Relaxed structures: amorphous Sn48Ge20In16Zn16 oxide

A learned potential made each cell by melting and quenching, and DFT then relaxed it at 0 K.

A cell of the glass, with its volume free (Ge7In6O63Sn17Zn6), relaxed in r2SCAN+rVV10:
99
Lattice="10.9398 0 0 0 10.9398 0 0 0 10.9398" pbc="T T T"
Sn 10.933 2.267 0.017
Zn 10.662 7.133 0.179
O 7.451 8.847 0.345
O 4.633 2.588 0.355
O 1.582 9.749 0.4
Sn 4.922 0.579 0.647
O 6.807 4.031 0.602
O 9.751 5.577 0.848
O 3.22 4.986 0.856
O 9.18 2.94 1.109
Sn 2.938 3.101 1.334
O 0.931 3.499 1.343
O 10.119 8.672 1.321
O 4.17 9.165 1.283
O 0.044 0.74 1.405
Ge 8.452 8.809 1.8
O 3.321 1.082 1.853
O 6.261 1.16 2.033
In 1.862 10.643 2.204
Sn 7.322 3.043 2.3
Sn 10.417 4.22 2.485
O 8.402 10.459 2.536
Ge 4.231 8.682 2.992
O 3.657 3.593 3.105
Sn 9.995 0.656 3.232
O 8.539 4.418 3.161
O 7.975 7.899 3.178
O 0.319 10.066 3.42
O 5.789 9.331 3.51
O 0.359 5.549 3.587
Sn 6.812 0.149 3.737
O 8.149 1.732 3.734
O 10.68 2.517 3.719
Zn 8.393 6.185 3.72
O 3.906 7.101 3.652
O 3.06 9.779 3.731
O 6.158 3.538 3.912
Ge 4.484 2.753 4.385
O 6.495 6.17 4.583
O 5.303 1.094 4.662
O 2.994 1.898 4.996
Zn 0.684 9.176 4.995
In 6.605 8.139 5.245
O 9.877 0.427 5.266
O 9.415 6.532 5.343
O 7.377 10.083 5.436
In 9.284 2.544 5.525
Ge 6.436 4.64 5.486
In 3.675 10.883 5.459
Zn 1.54 2.825 5.618
Sn 0.355 5.742 5.578
Sn 3.336 6.901 5.597
O 1.427 7.521 5.593
O 2.322 5.062 5.809
O 4.877 3.81 5.905
O 8.05 4.132 6.041
O 4.599 8.574 6.006
O 1.789 10.344 6.12
O 10.909 3.717 6.161
Sn 8.92 10.291 6.712
O 10.611 9.227 7.028
O 6.617 5.765 7.096
O 8.6 1.387 7.2
Sn 8.632 6.092 7.155
O 8.081 8.098 7.174
O 4.076 6.229 7.342
O 4.019 0.157 7.487
O 1.986 2.643 7.631
In 3.539 4.155 7.615
O 10.541 5.819 7.624
Ge 1.265 9.739 7.665
Zn 4.575 9.341 7.889
Zn 0.495 4.096 8.213
O 2.534 8.719 8.43
O 8.009 10.296 8.57
O 4.531 2.513 8.664
Sn 5.559 6.434 8.703
Sn 2.903 1.241 8.825
O 1.113 0.069 8.868
O 5.952 8.365 8.864
O 2.13 4.936 9.039
Sn 8.024 1.331 9.08
O 7.444 3.315 9.17
O 7.902 6.223 9.359
Sn 7.961 8.425 9.353
O 5.07 4.748 9.507
O 10.177 3.61 9.625
O 9.946 8.364 9.638
Ge 5.713 3.13 9.957
O 9.676 0.905 10.094
O 4.045 7.044 10.083
O 3.929 10.646 10.076
O 6.397 1.264 10.223
Ge 2.719 5.821 10.405
O 1.987 2.089 10.488
Sn 8.559 4.525 10.545
Sn 3.008 8.753 10.474
In 10.622 10.068 10.657
O 1.632 7.156 10.845

A cell of the glass, with its volume free (Ge7In6O65Sn18Zn6), relaxed in r2SCAN+rVV10:
102
Lattice="10.846 0 0 0 10.846 0 0 0 10.846" pbc="T T T"
Sn 7.588 7.766 0.017
Sn 8.1 2.394 0.337
Ge 5.513 5.631 0.45
O 0.178 7.346 0.475
O 6.931 0.791 0.779
O 0.692 3.029 0.906
In 10.368 5.175 0.942
O 5.627 7.405 0.938
O 4.508 9.849 0.862
In 0.295 0.979 0.994
Sn 2.501 9.766 1.048
O 8.564 9.183 1.053
Ge 2.41 3.873 1.281
O 4.081 4.733 1.306
O 0.46 9.795 1.361
O 8.774 3.886 1.519
O 1.489 5.344 1.639
O 8.78 6.662 1.648
O 9.261 1.331 1.694
O 2.237 0.752 1.843
O 6.401 5.065 1.96
Sn 10.12 8.3 2.024
O 2.99 8.37 2.344
In 8.032 10.622 2.467
Sn 5.006 8.353 2.658
Zn 2.274 6.629 2.77
O 5.614 2.373 2.924
O 2.87 3.234 2.88
O 6.032 10.197 2.873
Sn 4.83 4.182 3.128
Sn 7.842 5.962 3.36
O 6.744 7.714 3.438
In 9.004 3.021 3.467
O 4.28 6.287 3.452
O 9.906 5.18 3.641
O 0.376 7.548 3.553
O 9.422 9.455 3.554
In 2 1.527 3.822
O 7.973 1.209 4.134
Sn 5.763 0.865 4.187
O 7.364 4.205 4.209
O 10.704 2.196 4.305
O 3.811 0.586 4.563
O 1.938 5.789 4.57
O 4.566 8.644 4.656
O 1.396 10.208 4.695
Ge 0.175 5.996 4.824
O 4.493 4.255 5.141
Sn 10.638 9.069 5.098
O 8.191 6.848 5.168
Sn 3.697 6.389 5.426
Sn 6.671 8.234 5.506
O 6.671 10.252 5.523
Sn 3.18 9.827 5.591
O 1.994 2.264 5.758
Zn 6.348 3.819 5.806
O 6.176 1.818 5.993
O 10.616 7.298 6.045
Sn 8.242 0.744 6.16
O 0.162 4.774 6.178
O 5.49 6.745 6.235
Sn 0.101 2.776 6.27
O 2.67 7.986 6.316
O 9.287 9.859 6.337
O 8.766 2.769 6.576
In 3.149 3.566 6.781
Zn 8.734 6.719 7.049
O 10.496 1.08 7.231
O 4.313 10.08 7.232
O 3.461 5.531 7.305
O 7.342 8.04 7.427
O 6.596 4.629 7.516
O 1.745 10.085 7.54
Sn 5.425 0.799 7.674
O 4.436 2.51 7.901
O 7.425 0.478 8.009
O 1.269 3.323 8.019
Zn 0.36 5.491 8.095
O 9.244 5.312 8.175
Sn 5.375 6.131 8.22
Sn 2.727 8.412 8.331
Ge 0.542 0.171 8.402
Sn 8.166 3.708 8.405
Zn 8.227 9.468 8.412
O 0.957 7.344 8.564
O 4.415 7.71 8.975
O 10.288 9.906 9.231
O 9.103 7.786 9.491
O 4.955 0.82 9.659
O 9.398 2.644 9.662
Zn 4.683 3.035 9.744
O 0.98 1.237 9.788
Ge 1.061 3.122 9.798
O 4.682 5.04 9.799
Ge 10.841 8.228 9.779
O 6.782 3.153 9.887
O 0.415 4.779 9.939
O 6.731 9.37 9.939
O 6.876 6.1 10.04
O 1.933 9.158 10.078
O 2.78 3.196 10.473
Ge 5.778 10.606 10.755

A cell of the glass, with its volume free (Ge8In6O64Sn17Zn5), relaxed in r2SCAN+rVV10:
100
Lattice="10.759 0 0 0 10.759 0 0 0 10.759" pbc="T T T"
O 2.406 8.761 0.447
O 10.112 7.774 0.476
O 9.422 10.654 0.52
O 5.906 1.592 0.622
O 10.534 2.398 0.603
Sn 4.308 5.33 0.659
Sn 3.793 1.851 0.761
O 5.993 4.424 1.097
O 2.176 3.001 1.35
O 10.424 5.215 1.402
O 5.012 7.179 1.526
Sn 4.117 9.081 1.454
O 8.125 3.055 1.77
Sn 6.934 8.002 1.855
O 5.989 9.755 1.854
O 3.614 0.236 2.017
O 8.009 6.346 2.134
Sn 10.104 3.407 2.317
Sn 9.91 7.043 2.28
O 3.221 5.363 2.387
Zn 9.449 0.108 2.451
O 4.488 2.689 2.586
In 6.046 1.064 2.759
O 8.854 8.84 2.786
In 7.095 4.568 2.915
Sn 2.742 3.522 3.204
O 3.425 8.702 3.307
O 10.149 1.665 3.369
O 7.782 0.269 3.645
In 3.988 6.771 3.732
O 1.04 10.068 3.705
O 0.811 3.853 3.831
O 6.584 8.159 3.889
Sn 3.023 10.671 3.933
O 9.034 4.421 4
O 10.726 6.79 4.014
O 5.712 5.642 4.139
O 2.324 1.803 4.301
O 4.959 0.474 4.44
Ge 7.884 9.399 4.374
O 6.484 3.223 4.493
O 3.435 4.631 4.908
Ge 9.631 5.764 5.007
Sn 0.405 2.075 5.05
Ge 5.228 4.23 5.338
Ge 0.458 9.711 5.304
O 9.457 9.682 5.407
O 8.329 6.785 5.474
O 4.348 7.47 5.722
Sn 6.424 7.29 5.845
O 3.132 10.346 5.916
Zn 7.651 2.801 5.992
O 7.13 9.271 5.998
O 1.21 8.368 6.118
O 0.694 0.439 6.234
O 9.422 2.021 6.344
In 1.956 4.894 6.399
O 10.692 5.546 6.393
Sn 4.97 0.677 6.45
O 4.784 2.874 6.46
O 5.873 5.33 6.595
O 1.023 3.097 6.691
O 6.864 1.2 6.764
Sn 3.199 8.616 6.97
In 8.472 10.734 7.164
O 8.326 4.276 7.268
Zn 0.224 7.288 7.427
O 4.993 9.685 7.466
O 2.177 6.657 7.595
Zn 1.753 0.899 7.87
Sn 10.008 3.302 7.898
O 3.437 4.53 7.889
O 6.805 7.252 7.907
O 3.742 1.394 8.041
Ge 4.367 3.046 8.359
Sn 6.854 5.249 8.389
O 2.098 9.694 8.371
O 9.665 7.481 8.733
O 4.074 7.773 8.658
O 6.101 3.313 8.843
Ge 3.445 6.106 8.839
O 9.988 10.52 8.813
O 7.532 9.914 8.867
O 0.476 1.955 8.97
Sn 5.926 8.751 9.018
O 0.268 4.566 9.119
O 8.613 2.193 9.446
O 5.154 5.736 9.556
Sn 9.059 9.044 9.934
Ge 2.82 9.893 9.939
O 8.008 4.907 10.004
Ge 9.977 1.19 10.107
O 3.755 3.291 10.097
In 9.867 5.897 10.171
O 4.629 9.775 10.258
O 2.484 0.791 10.367
Zn 1.313 3.398 10.389
O 2.656 5.834 10.39
O 7.286 8.098 10.617
Sn 7.146 3.082 10.696

A cell of the glass, with its volume free (Ge7In6O65Sn18Zn6), relaxed in r2SCAN+rVV10:
102
Lattice="10.8738 0 0 0 10.8738 0 0 0 10.8738" pbc="T T T"
O 4.023 1.129 0.094
O 7.509 3.327 0.057
Sn 5.075 7.667 0.117
In 2.427 5.733 0.229
O 0.958 7.42 0.219
Ge 7.4 10.089 0.23
O 3.887 4.115 0.297
O 8.858 6.434 0.344
In 5.545 2.615 0.403
O 1.347 1.924 0.656
O 6.464 0.538 0.902
Sn 10.021 8.007 0.913
Sn 2.121 8.886 0.947
Sn 7.732 4.959 1.203
O 3.457 7.282 1.233
O 0.158 9.782 1.254
O 8.573 9.59 1.504
Sn 0.021 3.133 1.569
Sn 4.669 10.796 1.615
O 1.417 4.589 1.655
O 5.81 8.843 1.71
O 9.665 1.525 1.906
O 5.993 4.199 1.895
In 3.03 3.318 2.13
O 9.424 4.31 2.29
O 2.954 10.049 2.333
Ge 9.86 10.681 2.446
O 4.43 1.832 2.507
O 9.955 7.348 2.825
O 1.752 7.599 3.024
O 7.596 5.794 3.204
O 1.29 2.569 3.278
O 5.614 10.688 3.438
Zn 8.387 2.109 3.601
O 4.934 6.848 3.589
Sn 5.931 8.694 3.708
O 0.183 9.994 3.713
O 8.715 0.184 3.831
Sn 5.915 4.79 3.766
O 3.992 4.116 3.974
O 6.632 2.766 4.142
Sn 9.382 5.339 4.11
Ge 0.285 7.92 4.084
Zn 2.171 10.267 4.096
Sn 5.071 1.487 4.475
Sn 3.186 7.398 4.459
O 2.977 0.99 4.832
O 9.345 3.414 4.78
O 0.188 6.161 4.915
Ge 1.578 2.132 4.956
O 7.288 8.205 4.957
O 4.357 9.025 5.075
O 1.735 8.673 5.231
O 9.955 8.348 5.369
In 9.828 10.411 5.517
O 0.202 1.353 5.693
O 5.817 5.316 5.728
O 5.828 0.26 6.014
O 2.117 3.398 6.032
Sn 3.926 4.383 5.998
O 8.62 5.886 5.964
O 3.091 6.217 6.003
O 4.925 2.6 6.25
Sn 6.903 6.955 6.48
In 9.503 2.507 6.652
Sn 10.132 6.962 6.838
Ge 4.947 9.735 6.78
O 8.614 0.431 6.984
Zn 1.642 9.034 7.186
O 5.627 8.253 7.359
O 0.005 9.936 7.389
Sn 6.223 1.733 7.621
O 8.476 8.058 7.631
O 3.312 9.875 7.564
O 1.001 7.281 7.708
O 10.868 3.497 7.859
O 3.603 4.53 7.948
O 7.913 2.739 7.979
Zn 2.605 6.304 8.045
Zn 2.041 3.277 8.079
O 6.784 5.992 8.286
O 5.424 0.037 8.417
O 9.621 5.896 8.643
Sn 9.365 10.206 8.575
O 2.225 1.51 8.822
O 5.434 2.808 9.131
Ge 10.645 4.592 9.215
Sn 3.635 0.034 9.331
In 5.205 4.898 9.301
O 1.468 4.972 9.39
Sn 8.028 7.102 9.44
O 10.296 0.986 9.502
O 3.926 6.646 9.561
O 7.957 0.194 9.738
Zn 8.654 2.229 9.852
O 9.415 8.648 9.935
Ge 1.054 1.002 10.091
O 1.786 10.241 10.148
O 6.768 8.64 10.209
O 10.074 3.652 10.573
O 4.063 9.429 10.738
O 6.358 6.074 10.842

A cell of the glass, with its volume free (Ge7In6O63Sn17Zn6), relaxed in r2SCAN+rVV10:
99
Lattice="10.6049 0 0 0 10.6049 0 0 0 10.6049" pbc="T T T"
O 7.33 3.869 0.12
O 5.291 2.604 0.462
O 1.234 0.738 0.62
O 2.999 2.703 0.555
O 4.8 5.448 0.646
O 4.29 10.564 0.648
Sn 5.491 7.466 0.657
O 9.452 9.628 0.668
O 7.188 6.539 1.031
Ge 0.547 9.794 0.999
O 8.862 1.872 1.142
Sn 7.927 0.059 1.379
Ge 4.173 1.513 1.473
O 1.904 6.803 1.539
Sn 1.325 2.601 1.618
O 10.124 3.919 1.789
In 6.4 4.655 1.843
O 9.585 6.789 1.789
O 6.991 8.931 1.831
Ge 8.072 7.49 2.408
O 4.612 8.056 2.391
O 1.933 4.395 2.607
Sn 0.33 5.679 2.643
O 1.207 9.404 2.584
O 5.528 1.141 2.692
O 2.86 1.54 2.749
O 0.365 1.641 3.087
Sn 9.114 2.42 3.133
Sn 2.695 7.933 3.097
Zn 5.086 9.885 3.18
O 8.234 0.587 3.273
O 4.782 3.921 3.334
O 7.386 3.462 3.356
O 6.984 6.332 3.455
O 8.794 8.345 3.823
O 1.183 6.935 4.017
Sn 1.666 0.321 4.08
O 3.233 9.582 4.131
Sn 3.145 4.69 4.251
O 9.948 5.045 4.34
Sn 5.787 2.467 4.354
O 3.698 6.614 4.407
Zn 5.538 7.376 4.416
O 6.047 9.271 4.769
O 10.484 10.151 4.972
O 9.544 2.631 5.106
In 7.979 5.578 5.114
In 8.169 10.001 5.054
O 1.666 3.722 5.181
In 10.584 8.085 5.232
O 6.985 1.269 5.503
O 4.397 1.564 5.466
Ge 0.03 4.101 5.833
O 1.897 1.028 5.904
O 6.537 3.745 6.044
O 3.936 4.301 6.101
O 6.163 6.329 6.087
O 9.008 7.133 6.149
In 5.36 10.55 6.392
Zn 2.96 2.513 6.503
Zn 0.203 0.798 6.686
Sn 8.228 2.523 6.66
O 8.912 4.514 6.701
O 1.485 8.581 6.658
O 8.88 0.607 6.903
Ge 5.348 4.851 7.001
O 0.641 5.489 7.039
Zn 3.081 7.435 7.133
O 7.223 9.276 7.197
O 0.209 2.907 7.295
O 4.531 8.841 7.419
Sn 6.204 7.621 7.793
O 4.554 6.2 7.987
Sn 9.365 6.329 7.953
O 5.267 0.838 8.433
Ge 1.044 8.96 8.43
O 2.737 3.014 8.497
O 7.475 6.326 8.542
O 9.893 8.222 8.496
O 5.426 3.774 8.555
Sn 1.085 4.223 8.615
O 0.149 10.582 8.571
O 8.226 2.583 8.68
O 1.823 7.269 8.663
In 8.65 9.986 8.657
O 2.544 10.189 8.728
Zn 1.588 1.231 9.327
Sn 4.367 9.816 9.379
Sn 6.462 2.167 9.515
O 10.013 5.127 9.464
O 6.045 8.593 9.662
Sn 3.976 4.082 9.993
O 2.292 5.234 10.002
O 7.331 0.379 10.092
O 0.506 2.882 10.137
Ge 2.193 7.085 10.396
O 3.743 7.95 10.361
O 1.146 8.65 10.423
Sn 9.212 3.504 10.469

A cell of the glass, with its volume free (Ge7In6O65Sn18Zn6), relaxed in r2SCAN+rVV10:
102
Lattice="10.8583 0 0 0 10.8583 0 0 0 10.8583" pbc="T T T"
O 0.471 5.462 0.1
O 5.079 7.912 0.258
O 3.071 9.846 0.376
Zn 5.738 3.696 0.569
O 9.577 10.67 0.635
O 1.143 2.406 0.72
Sn 4.4 0.674 0.791
Ge 2.158 5.571 0.837
In 0.75 9.915 0.805
O 3.294 4.195 0.862
O 7.795 8.245 1.006
O 5.372 2.186 1.685
O 9.57 3.051 1.73
O 2.349 7.095 1.777
Sn 4.019 8.494 1.783
Ge 2.365 3.009 1.896
O 8.366 5.725 1.908
O 2.961 1.29 2.068
O 5.301 10.197 2.087
O 10.498 8.355 2.15
O 1.264 4.617 2.346
Ge 8.781 8.809 2.376
In 9.764 1.097 2.46
O 5.721 4.622 2.517
O 0.626 0.016 2.592
In 9.999 4.795 2.861
O 8.243 10.441 2.918
Sn 6.785 6.152 3.118
O 5.099 7.365 3.107
O 2.854 9.111 3.302
Zn 2.299 0.18 3.509
O 3.07 3.377 3.533
Sn 1.186 7.719 3.513
Sn 5.099 3.064 3.632
Sn 6.371 0.223 3.744
O 7.031 2.206 3.665
O 8.046 7.786 3.655
O 10.837 6.261 4.173
Zn 2.098 4.872 4.409
O 4.692 1.178 4.582
O 10.093 1.289 4.748
O 9.806 3.946 4.7
O 2.629 6.758 4.651
O 5.702 9.51 4.742
O 7.535 5.327 4.783
Sn 4.192 8.052 4.923
O 0.637 9.066 4.876
Zn 7.139 8.32 5.236
O 2.023 0.763 5.312
In 8.384 2.566 5.321
O 4.868 4.178 5.331
O 7.575 0.536 5.451
O 5.692 7.046 5.791
Ge 0.385 0.801 5.949
In 9.548 5.643 5.914
O 3.342 9.348 6.102
O 1.761 4.072 6.185
Sn 3.815 0.404 6.343
Sn 6.255 5.193 6.413
Ge 0.343 8.717 6.529
O 9.743 7.72 6.594
Zn 3.595 3.969 6.829
O 7.057 3.321 6.874
O 7.457 9.121 6.925
O 10.661 10.33 7.046
Ge 7.2 10.854 7.046
O 9.598 3.529 7.194
O 0.688 1.86 7.344
Ge 0.52 3.751 7.426
O 7.921 5.977 7.351
O 5.55 0.361 7.47
O 3.586 2.16 7.51
O 0.206 5.545 7.68
O 1.377 8.04 7.788
O 4.819 5.179 7.896
O 8.305 0.982 8.009
Sn 8.367 7.803 8.117
O 2.808 10.755 8.172
Sn 8.13 3.14 8.624
O 4.245 8.127 8.572
Zn 5.198 1.779 8.832
Sn 2.061 1.611 8.98
O 1.149 3.468 9.124
Sn 2.674 9.082 9.169
Sn 0.629 6.667 9.268
O 6.793 7.474 9.344
O 8.295 9.556 9.311
Sn 9.597 0.194 9.504
Sn 4.789 6.453 9.488
O 9.565 7.182 9.586
O 0.757 0.179 9.737
O 6.51 2.82 9.706
O 9.542 2.128 9.77
O 8.969 4.513 9.928
O 2.741 6.194 10.02
O 3.667 1.792 10.15
O 5.78 0.018 10.28
O 1.145 8.363 10.29
Sn 6.618 9.151 10.517
O 6.013 5.407 10.668
Sn 10.533 3.502 10.811
In 8.009 6.158 10.766
